Relaxed structures: TiAl(101) on ZrO2(101) (tetragonal zirconia structure)

The metal film is strained to fit the substrate, and the learned potential PET-MAD placed it. DFT then relaxed the substrate's upper half and the film's two nearest planes, with the rest of the film rigid.

The substrate's slab alone (48 O and 24 Zr atoms), relaxed in r2SCAN+rVV10:
72
Lattice="-6.3211 3.5935 0 -6.3211 -10.7805 0 0 0 27.5957" pbc="T T F"
O -7.342 -8.796 5.5
O -7.342 -5.202 5.5
O -7.342 -1.609 5.5
O -1.021 -1.609 5.5
O -10.836 -7.143 5.751
O -4.515 -7.143 5.751
O -4.515 -3.549 5.751
O -4.515 0.044 5.751
Zr -5.489 -8.908 6.36
Zr -5.489 -5.314 6.36
Zr -5.489 -1.721 6.36
Zr -5.489 1.873 6.36
Zr -8.568 -7.261 6.455
Zr -8.568 -3.667 6.455
Zr -2.247 -3.667 6.455
Zr -2.247 -0.074 6.455
O -9.403 -8.99 7.049
O -9.403 -5.397 7.049
O -9.403 -1.803 7.049
O -3.082 -1.803 7.049
O -6.687 -7.078 7.276
O -6.687 -3.484 7.276
O -6.687 0.109 7.276
O -0.366 0.109 7.276
O -5.256 -8.886 8.438
O -5.256 -5.293 8.438
O -5.256 -1.7 8.438
O -5.257 1.894 8.438
O -8.82 -7.187 8.737
O -8.82 -3.593 8.737
O -2.499 -3.593 8.737
O -2.499 0 8.737
Zr -6.514 -7.187 9.327
Zr -9.674 -5.39 9.327
Zr -3.353 -5.39 9.327
Zr -6.514 -3.593 9.327
Zr -3.353 -1.797 9.327
Zr -6.514 0 9.327
Zr -0.193 0 9.327
Zr -3.353 1.797 9.327
O -7.405 -8.98 9.935
O -7.405 -5.387 9.935
O -7.405 -1.793 9.935
O -1.084 -1.793 9.935
O -10.94 -7.089 10.213
O -4.619 -7.089 10.213
O -4.619 -3.496 10.213
O -4.619 0.098 10.213
O -9.519 -8.877 11.379
O -9.519 -5.284 11.379
O -3.198 -5.284 11.379
O -3.198 -1.69 11.379
O -6.782 -7.188 11.605
O -6.782 -3.594 11.605
O -6.782 -0.001 11.605
O -0.461 -0.001 11.605
Zr -7.636 -9.043 12.194
Zr -7.636 -5.45 12.194
Zr -7.636 -1.856 12.194
Zr -1.315 -1.856 12.194
Zr -10.716 -7.122 12.296
Zr -4.395 -7.122 12.296
Zr -4.395 -3.528 12.296
Zr -4.395 0.065 12.296
O -5.363 -8.943 12.909
O -5.363 -5.35 12.909
O -5.363 -1.756 12.909
O -5.363 1.837 12.909
O -8.853 -7.02 13.143
O -8.853 -3.426 13.143
O -2.532 -3.426 13.143
O -2.532 0.167 13.143

The strained film alone (28 Al and 28 Ti atoms), relaxed in r2SCAN+rVV10:
56
Lattice="-6.3211 3.5935 0 -6.3211 -10.7805 0 0 0 27.5957" pbc="T T F"
Al -5.142 -8.59 15.126
Al -10.561 -7.563 15.126
Al -6.046 -6.023 15.126
Al -6.949 -3.456 15.126
Al -2.433 -1.916 15.126
Al -7.851 -0.89 15.126
Al -3.336 0.65 15.126
Ti -7.863 -8.077 15.293
Ti -8.766 -5.51 15.292
Ti -4.25 -3.97 15.292
Ti -9.669 -2.943 15.292
Ti -5.153 -1.403 15.292
Ti -0.638 0.137 15.292
Ti -6.056 1.163 15.292
Al -8.179 -9.635 17.558
Ti -6.367 -7.58 17.57
Al -9.082 -7.068 17.558
Ti -11.785 -6.553 17.57
Al -4.567 -5.528 17.558
Ti -7.27 -5.013 17.57
Al -9.985 -4.501 17.558
Ti -2.755 -3.473 17.57
Al -5.47 -2.961 17.558
Ti -8.173 -2.447 17.57
Al -0.955 -1.421 17.558
Ti -3.658 -0.907 17.57
Al -6.373 -0.394 17.558
Ti -4.561 1.66 17.57
Al -6.667 -9.133 19.898
Ti -9.376 -8.62 19.898
Ti -4.861 -7.08 19.898
Al -7.57 -6.566 19.898
Ti -10.279 -6.053 19.898
Al -3.055 -5.026 19.898
Ti -5.764 -4.513 19.898
Al -8.473 -3.999 19.898
Al -3.958 -2.459 19.898
Ti -6.667 -1.946 19.898
Ti -2.152 -0.406 19.898
Al -4.861 0.107 19.898
Ti -7.57 0.621 19.898
Al -5.764 2.674 19.898
Al -5.206 -8.635 22.206
Ti -7.915 -8.121 22.206
Al -10.624 -7.608 22.206
Al -6.109 -6.068 22.206
Ti -8.818 -5.554 22.206
Ti -4.302 -4.014 22.206
Al -7.012 -3.501 22.206
Ti -9.72 -2.988 22.206
Al -2.496 -1.961 22.206
Ti -5.206 -1.448 22.206
Al -7.915 -0.934 22.206
Ti -0.69 0.092 22.206
Al -3.399 0.606 22.206
Ti -6.109 1.119 22.206
